Relaxed structures: P-6m2 WN(0001) on Pm-3m CsPbF3(100)

10 cells of WN(0001) on 3 of CsPbF3(100), with [10-10] along [010]; the film is strained by +1.3% and −2.6% in the plane and +0.6% along its normal. The learned potential PET-MAD placed the film on the substrate, for up to three pairs of terminations. DFT then relaxed up to 6 Å on each side of the interface, with the rest of the substrate held and the rest of the film rigid, and the same atoms of each slab alone.

The interface (12 Cs, 36 F, 40 N, 12 Pb and 40 W atoms), relaxed in r2SCAN+rVV10:
140
Lattice="4.8015 0 0 0 14.4045 0 0 0 43.2" pbc="T T F"
F 2.376 2.401 6.908
F 2.376 7.202 6.908
F 2.376 12.004 6.908
Cs 0.022 0.003 7.072
Cs 0.022 4.804 7.072
Cs 0.022 9.606 7.072
F 2.346 0.023 9.099
F 0.057 2.371 9.094
F 2.346 4.824 9.099
F 0.057 7.172 9.094
F 2.346 9.626 9.099
F 0.057 11.974 9.094
Pb 2.434 2.416 9.207
Pb 2.434 7.218 9.207
Pb 2.434 12.019 9.207
Cs 0 0 11.748
F 2.401 2.401 11.748
Cs 0 4.801 11.748
F 2.401 7.202 11.748
Cs 0 9.603 11.748
F 2.401 12.004 11.748
F 2.401 0 14.149
F 0 2.401 14.149
Pb 2.401 2.401 14.149
F 2.401 4.801 14.149
F 0 7.202 14.149
Pb 2.401 7.202 14.149
F 2.401 9.603 14.149
F 0 12.004 14.149
Pb 2.401 12.004 14.149
Cs 0 0 16.549
F 2.401 2.401 16.549
Cs 0 4.801 16.549
F 2.401 7.202 16.549
Cs 0 9.603 16.549
F 2.401 12.004 16.549
F 2.401 0 18.95
F 0 2.401 18.95
Pb 2.401 2.401 18.95
F 2.401 4.801 18.95
F 0 7.202 18.95
Pb 2.401 7.202 18.95
F 2.401 9.603 18.95
F 0 12.004 18.95
Pb 2.401 12.004 18.95
Cs 4.753 9.604 20.959
Cs 4.716 0.017 21.277
F 2.011 2.548 21.342
Cs 4.626 4.765 21.374
F 2.522 6.968 21.381
F 2.522 12.36 21.358
F 2.603 9.694 22.794
F 4.206 2.234 23.146
Pb 1.766 7.651 23.712
Pb 1.767 11.726 23.716
Pb 1.951 2.373 23.758
F 3.988 6.765 24.23
F 3.989 12.658 24.233
F 1.542 5.229 24.265
F 1.556 14.194 24.252
W 1.569 5.331 26.304
W 3.972 6.836 26.285
W 3.98 12.605 26.284
W 1.576 14.099 26.307
W 1.598 8.303 26.541
W 4.065 9.719 26.528
W 1.603 11.133 26.547
W 4.011 1.115 26.553
W 1.652 2.521 26.593
W 4.006 3.923 26.561
N 3.205 5.482 27.783
N 0.798 6.743 27.751
N 0.801 12.698 27.756
N 3.21 13.962 27.78
N 0.863 1.008 27.94
N 0.862 4.029 27.945
N 3.274 8.239 27.928
N 3.278 11.206 27.93
N 3.279 2.516 28.006
N 0.84 9.718 27.999
W 4.021 1.008 29.329
W 1.597 2.519 29.332
W 4.019 4.031 29.33
W 1.637 5.466 29.279
W 4.042 6.798 29.277
W 1.619 8.213 29.315
W 3.991 9.721 29.329
W 1.62 11.23 29.313
W 4.043 12.647 29.277
W 1.638 13.98 29.279
N 0.815 1.073 30.809
N 3.221 2.52 30.787
N 0.816 3.966 30.81
N 3.218 5.402 30.811
N 0.818 6.849 30.808
N 3.215 8.273 30.8
N 0.821 9.723 30.788
N 3.214 11.171 30.8
N 0.819 12.596 30.808
N 3.219 14.042 30.809
W 3.991 1.079 32.214
W 1.591 2.519 32.214
W 3.991 3.96 32.214
W 1.591 5.4 32.214
W 3.991 6.841 32.214
W 1.591 8.281 32.214
W 3.991 9.722 32.214
W 1.591 11.162 32.214
W 3.991 12.602 32.214
W 1.591 14.043 32.214
N 0.811 1.079 33.59
N 3.212 2.519 33.59
N 0.811 3.96 33.59
N 3.212 5.4 33.59
N 0.811 6.841 33.59
N 3.212 8.281 33.59
N 0.811 9.722 33.59
N 3.212 11.162 33.59
N 0.811 12.602 33.59
N 3.212 14.043 33.59
W 4.027 1.08 35.126
W 1.626 2.52 35.126
W 4.027 3.961 35.126
W 1.626 5.401 35.126
W 4.027 6.841 35.126
W 1.626 8.282 35.126
W 4.027 9.722 35.126
W 1.626 11.163 35.126
W 4.027 12.603 35.126
W 1.626 14.044 35.126
N 0.855 1.082 36.261
N 3.256 2.522 36.261
N 0.855 3.963 36.261
N 3.256 5.403 36.261
N 0.855 6.844 36.261
N 3.256 8.284 36.261
N 0.855 9.725 36.261
N 3.256 11.165 36.261
N 0.855 12.606 36.261
N 3.256 14.046 36.261

The strained slab of P-6m2 WN(0001) alone (40 N and 40 W atoms), relaxed in r2SCAN+rVV10:
80
Lattice="4.8015 0 0 0 14.4045 0 0 0 23.04" pbc="T T F"
W 3.951 1.093 6.597
W 1.551 2.534 6.597
W 3.951 3.974 6.597
W 1.551 5.414 6.597
W 3.951 6.855 6.597
W 1.551 8.295 6.597
W 3.951 9.736 6.597
W 1.55 11.176 6.597
W 3.951 12.617 6.597
W 1.55 14.057 6.597
N 0.8 1.093 8.03
N 3.201 2.534 8.03
N 0.8 3.974 8.03
N 3.201 5.415 8.03
N 0.8 6.855 8.03
N 3.201 8.295 8.03
N 0.8 9.736 8.03
N 3.201 11.176 8.03
N 0.8 12.617 8.03
N 3.201 14.057 8.03
W 3.975 1.093 9.448
W 1.574 2.534 9.448
W 3.975 3.974 9.448
W 1.574 5.415 9.448
W 3.975 6.855 9.448
W 1.574 8.295 9.448
W 3.974 9.736 9.448
W 1.574 11.176 9.448
W 3.974 12.617 9.448
W 1.574 14.057 9.448
N 0.776 1.093 10.927
N 3.176 2.533 10.927
N 0.776 3.974 10.927
N 3.176 5.414 10.927
N 0.776 6.855 10.927
N 3.176 8.295 10.927
N 0.776 9.736 10.927
N 3.176 11.176 10.927
N 0.776 12.617 10.927
N 3.176 14.057 10.927
W 3.954 1.093 12.348
W 1.553 2.533 12.348
W 3.954 3.974 12.348
W 1.553 5.414 12.348
W 3.954 6.854 12.348
W 1.553 8.295 12.348
W 3.954 9.735 12.348
W 1.553 11.176 12.348
W 3.954 12.616 12.348
W 1.553 14.057 12.348
N 0.774 1.093 13.725
N 3.175 2.533 13.725
N 0.774 3.973 13.725
N 3.175 5.414 13.725
N 0.774 6.854 13.725
N 3.175 8.295 13.725
N 0.774 9.735 13.725
N 3.175 11.176 13.725
N 0.774 12.616 13.725
N 3.175 14.057 13.725
W 3.99 1.093 15.26
W 1.589 2.534 15.26
W 3.99 3.974 15.26
W 1.589 5.415 15.26
W 3.99 6.855 15.26
W 1.589 8.296 15.26
W 3.99 9.736 15.26
W 1.589 11.177 15.26
W 3.99 12.617 15.26
W 1.589 14.057 15.26
N 0.817 1.096 16.395
N 3.218 2.536 16.395
N 0.817 3.977 16.395
N 3.218 5.417 16.395
N 0.817 6.858 16.395
N 3.218 8.298 16.395
N 0.817 9.739 16.395
N 3.218 11.179 16.395
N 0.817 12.619 16.395
N 3.218 14.06 16.395

The interface (12 Cs, 36 F, 40 N, 12 Pb and 40 W atoms), relaxed in r2SCAN+rVV10:
140
Lattice="4.8015 0 0 0 14.4045 0 0 0 43.2" pbc="T T F"
Pb 2.391 2.399 6.998
Pb 2.391 7.2 6.998
Pb 2.391 12.002 6.998
F 2.389 0.003 7.408
F 4.801 2.4 7.408
F 2.389 4.804 7.408
F 4.801 7.201 7.408
F 2.389 9.605 7.408
F 4.801 12.003 7.408
F 2.397 2.399 9.206
F 2.397 7.201 9.206
F 2.397 12.002 9.206
Cs 4.796 -0.001 9.346
Cs 4.796 4.801 9.346
Cs 4.796 9.602 9.346
F 2.401 0 11.697
F 0 2.401 11.697
Pb 2.401 2.401 11.697
F 2.401 4.801 11.697
F 0 7.202 11.697
Pb 2.401 7.202 11.697
F 2.401 9.603 11.697
F 0 12.004 11.697
Pb 2.401 12.004 11.697
Cs 0 0 14.097
F 2.401 2.401 14.097
Cs 0 4.801 14.097
F 2.401 7.202 14.097
Cs 0 9.603 14.097
F 2.401 12.004 14.097
F 2.401 0 16.498
F 0 2.401 16.498
Pb 2.401 2.401 16.498
F 2.401 4.801 16.498
F 0 7.202 16.498
Pb 2.401 7.202 16.498
F 2.401 9.603 16.498
F 0 12.004 16.498
Pb 2.401 12.004 16.498
Cs 0 0 18.899
F 2.401 2.401 18.899
Cs 0 4.801 18.899
F 2.401 7.202 18.899
Cs 0 9.603 18.899
F 2.401 12.004 18.899
F 2.4 9.485 20.942
F 2.364 14.287 20.941
F 2.431 4.678 20.959
F 0.034 2.554 21.22
F 4.757 7.366 21.239
F 4.799 12.157 21.212
Pb 2.411 2.431 21.316
Pb 2.357 7.242 21.319
Pb 2.419 12.043 21.317
F 2.29 3.022 23.49
F 2.307 7.862 23.484
F 2.575 12.653 23.487
Cs 4.712 4.804 23.619
Cs 4.674 9.627 23.625
Cs 0.189 0.011 23.667
N 1.147 1.415 26.429
N 3.554 2.861 26.433
N 1.148 4.299 26.433
N 3.551 5.736 26.432
N 1.146 7.178 26.43
N 3.552 8.622 26.435
N 1.148 10.06 26.431
N 3.554 11.496 26.432
N 1.145 12.943 26.43
N 3.548 14.382 26.434
W 4.313 1.419 27.582
W 1.915 2.856 27.565
W 4.313 4.297 27.591
W 1.913 5.74 27.575
W 4.313 7.179 27.578
W 1.914 8.617 27.57
W 4.314 10.06 27.592
W 1.915 11.502 27.567
W 4.312 12.939 27.579
W 1.913 14.38 27.581
N 1.109 1.417 29.082
N 3.507 2.857 29.084
N 1.111 4.298 29.084
N 3.508 5.74 29.084
N 1.109 7.179 29.084
N 3.508 8.618 29.085
N 1.111 10.06 29.083
N 3.508 11.502 29.084
N 1.108 12.94 29.082
N 3.509 14.38 29.085
W 4.306 1.417 30.481
W 1.903 2.857 30.478
W 4.306 4.299 30.482
W 1.904 5.738 30.48
W 4.305 7.179 30.48
W 1.903 8.62 30.479
W 4.306 10.059 30.482
W 1.903 11.5 30.478
W 4.306 12.941 30.481
W 1.903 14.381 30.48
N 1.128 1.417 31.914
N 3.529 2.858 31.914
N 1.128 4.298 31.914
N 3.529 5.739 31.914
N 1.128 7.179 31.914
N 3.529 8.619 31.914
N 1.128 10.06 31.914
N 3.529 11.5 31.914
N 1.128 12.941 31.914
N 3.529 14.381 31.914
W 4.324 1.419 33.368
W 1.923 2.86 33.368
W 4.324 4.3 33.368
W 1.923 5.741 33.368
W 4.324 7.181 33.368
W 1.923 8.621 33.368
W 4.324 10.062 33.368
W 1.923 11.502 33.368
W 4.324 12.943 33.368
W 1.923 14.383 33.368
N 1.135 1.419 34.753
N 3.536 2.859 34.753
N 1.135 4.3 34.753
N 3.536 5.74 34.753
N 1.135 7.18 34.753
N 3.536 8.621 34.753
N 1.135 10.061 34.753
N 3.536 11.502 34.753
N 1.135 12.942 34.753
N 3.536 14.383 34.753
W 4.31 1.421 36.184
W 1.909 2.861 36.184
W 4.31 4.301 36.184
W 1.909 5.742 36.184
W 4.31 7.182 36.184
W 1.909 8.623 36.184
W 4.31 10.063 36.184
W 1.909 11.504 36.184
W 4.31 12.944 36.184
W 1.909 14.385 36.184

The strained slab of P-6m2 WN(0001) alone (40 N and 40 W atoms), relaxed in r2SCAN+rVV10:
80
Lattice="4.8015 0 0 0 14.4045 0 0 0 23.04" pbc="T T F"
N 1.131 1.416 6.651
N 3.532 2.857 6.651
N 1.131 4.297 6.651
N 3.532 5.738 6.651
N 1.131 7.178 6.651
N 3.532 8.618 6.651
N 1.131 10.059 6.651
N 3.532 11.499 6.651
N 1.131 12.94 6.651
N 3.532 14.38 6.651
W 4.289 1.416 7.78
W 1.888 2.856 7.78
W 4.289 4.297 7.78
W 1.888 5.737 7.78
W 4.289 7.178 7.78
W 1.888 8.618 7.78
W 4.289 10.059 7.78
W 1.888 11.499 7.78
W 4.289 12.94 7.78
W 1.888 14.38 7.78
N 1.079 1.416 9.303
N 3.48 2.856 9.303
N 1.079 4.297 9.303
N 3.48 5.737 9.303
N 1.079 7.178 9.303
N 3.48 8.618 9.303
N 1.079 10.059 9.303
N 3.48 11.499 9.303
N 1.079 12.94 9.303
N 3.48 14.38 9.303
W 4.277 1.416 10.692
W 1.876 2.857 10.692
W 4.277 4.297 10.692
W 1.876 5.737 10.692
W 4.277 7.178 10.692
W 1.876 8.618 10.692
W 4.277 10.059 10.692
W 1.876 11.499 10.692
W 4.277 12.94 10.692
W 1.876 14.38 10.692
N 1.1 1.416 12.125
N 3.501 2.857 12.125
N 1.1 4.297 12.125
N 3.501 5.738 12.125
N 1.1 7.178 12.125
N 3.501 8.618 12.125
N 1.1 10.059 12.125
N 3.501 11.499 12.125
N 1.1 12.94 12.125
N 3.501 14.38 12.125
W 4.296 1.418 13.579
W 1.895 2.859 13.579
W 4.296 4.299 13.579
W 1.895 5.74 13.579
W 4.296 7.18 13.579
W 1.895 8.621 13.579
W 4.296 10.061 13.579
W 1.895 11.502 13.579
W 4.296 12.942 13.579
W 1.895 14.382 13.579
N 1.107 1.418 14.964
N 3.508 2.858 14.964
N 1.107 4.299 14.964
N 3.508 5.739 14.964
N 1.107 7.18 14.964
N 3.508 8.62 14.964
N 1.107 10.06 14.964
N 3.508 11.501 14.964
N 1.107 12.941 14.964
N 3.508 14.382 14.964
W 4.282 1.42 16.395
W 1.882 2.86 16.395
W 4.282 4.301 16.395
W 1.882 5.741 16.395
W 4.282 7.181 16.395
W 1.882 8.622 16.395
W 4.282 10.062 16.395
W 1.882 11.503 16.395
W 4.282 12.943 16.395
W 1.882 14.384 16.395

The interface (12 Cs, 36 F, 40 N, 12 Pb and 40 W atoms), relaxed in r2SCAN+rVV10:
140
Lattice="4.8015 0 0 0 14.4045 0 0 0 43.2" pbc="T T F"
F 2.376 2.401 7.08
F 2.376 7.202 7.08
F 2.376 12.004 7.08
Cs 0.022 0.003 7.244
Cs 0.022 4.804 7.244
Cs 0.022 9.606 7.244
F 2.346 0.023 9.271
F 0.057 2.371 9.266
F 2.346 4.824 9.271
F 0.057 7.172 9.266
F 2.346 9.626 9.271
F 0.057 11.974 9.266
Pb 2.434 2.416 9.379
Pb 2.434 7.218 9.379
Pb 2.434 12.019 9.379
Cs 0 0 11.92
F 2.401 2.401 11.92
Cs 0 4.801 11.92
F 2.401 7.202 11.92
Cs 0 9.603 11.92
F 2.401 12.004 11.92
F 2.401 0 14.32
F 0 2.401 14.32
Pb 2.401 2.401 14.32
F 2.401 4.801 14.32
F 0 7.202 14.32
Pb 2.401 7.202 14.32
F 2.401 9.603 14.32
F 0 12.004 14.32
Pb 2.401 12.004 14.32
Cs 0 0 16.721
F 2.401 2.401 16.721
Cs 0 4.801 16.721
F 2.401 7.202 16.721
Cs 0 9.603 16.721
F 2.401 12.004 16.721
F 2.401 0 19.122
F 0 2.401 19.122
Pb 2.401 2.401 19.122
F 2.401 4.801 19.122
F 0 7.202 19.122
Pb 2.401 7.202 19.122
F 2.401 9.603 19.122
F 0 12.004 19.122
Pb 2.401 12.004 19.122
F 2.463 2.397 21.498
Cs 4.794 4.802 21.544
F 2.349 7.203 21.481
Cs 4.777 9.608 21.533
F 2.391 12.017 21.488
Cs 0.003 0.005 21.553
F 0.098 2.406 23.335
F 2.391 4.804 23.334
F 4.721 7.212 23.325
F 2.372 9.61 23.317
F 4.787 12.002 23.336
F 2.404 0.004 23.356
Pb 2.433 2.409 23.805
Pb 2.359 7.212 23.785
Pb 2.384 11.997 23.792
N 3.534 1.124 26.307
N 1.155 2.556 26.311
N 3.538 3.991 26.308
N 1.149 5.447 26.32
N 3.53 6.879 26.312
N 1.153 8.309 26.313
N 3.544 9.762 26.311
N 1.154 11.209 26.311
N 3.53 12.64 26.309
N 1.147 14.077 26.322
W 4.311 5.436 27.446
W 4.31 14.082 27.442
W 1.908 1.114 27.472
W 4.312 2.558 27.461
W 1.908 4.001 27.466
W 1.907 6.878 27.493
W 4.312 8.322 27.452
W 1.909 9.759 27.458
W 4.312 11.198 27.456
W 1.907 12.643 27.488
N 3.509 1.116 28.966
N 1.107 2.558 28.968
N 3.508 3.998 28.966
N 1.1 5.436 28.973
N 3.512 6.879 28.969
N 1.103 8.322 28.97
N 3.507 9.76 28.966
N 1.105 11.198 28.969
N 3.511 12.642 28.968
N 1.099 14.083 28.975
W 1.903 1.119 30.368
W 4.301 2.557 30.365
W 1.903 3.996 30.367
W 4.3 5.438 30.364
W 1.903 6.88 30.369
W 4.3 8.319 30.365
W 1.904 9.761 30.366
W 4.3 11.201 30.364
W 1.903 12.64 30.37
W 4.299 14.081 30.364
N 3.525 1.117 31.8
N 1.124 2.558 31.8
N 3.525 3.998 31.8
N 1.124 5.439 31.8
N 3.525 6.879 31.8
N 1.124 8.32 31.8
N 3.525 9.76 31.8
N 1.124 11.2 31.8
N 3.525 12.641 31.8
N 1.124 14.081 31.8
W 1.92 1.119 33.254
W 4.32 2.56 33.254
W 1.92 4 33.254
W 4.32 5.441 33.254
W 1.92 6.881 33.254
W 4.32 8.322 33.254
W 1.92 9.762 33.254
W 4.32 11.203 33.254
W 1.92 12.643 33.254
W 4.32 14.083 33.254
N 3.532 1.119 34.639
N 1.132 2.559 34.639
N 3.532 4 34.639
N 1.132 5.44 34.639
N 3.532 6.881 34.639
N 1.132 8.321 34.639
N 3.532 9.762 34.639
N 1.132 11.202 34.639
N 3.532 12.643 34.639
N 1.132 14.083 34.639
W 1.906 1.121 36.069
W 4.307 2.561 36.069
W 1.906 4.002 36.069
W 4.307 5.442 36.069
W 1.906 6.883 36.069
W 4.307 8.323 36.069
W 1.906 9.764 36.069
W 4.307 11.204 36.069
W 1.906 12.644 36.069
W 4.307 14.085 36.069
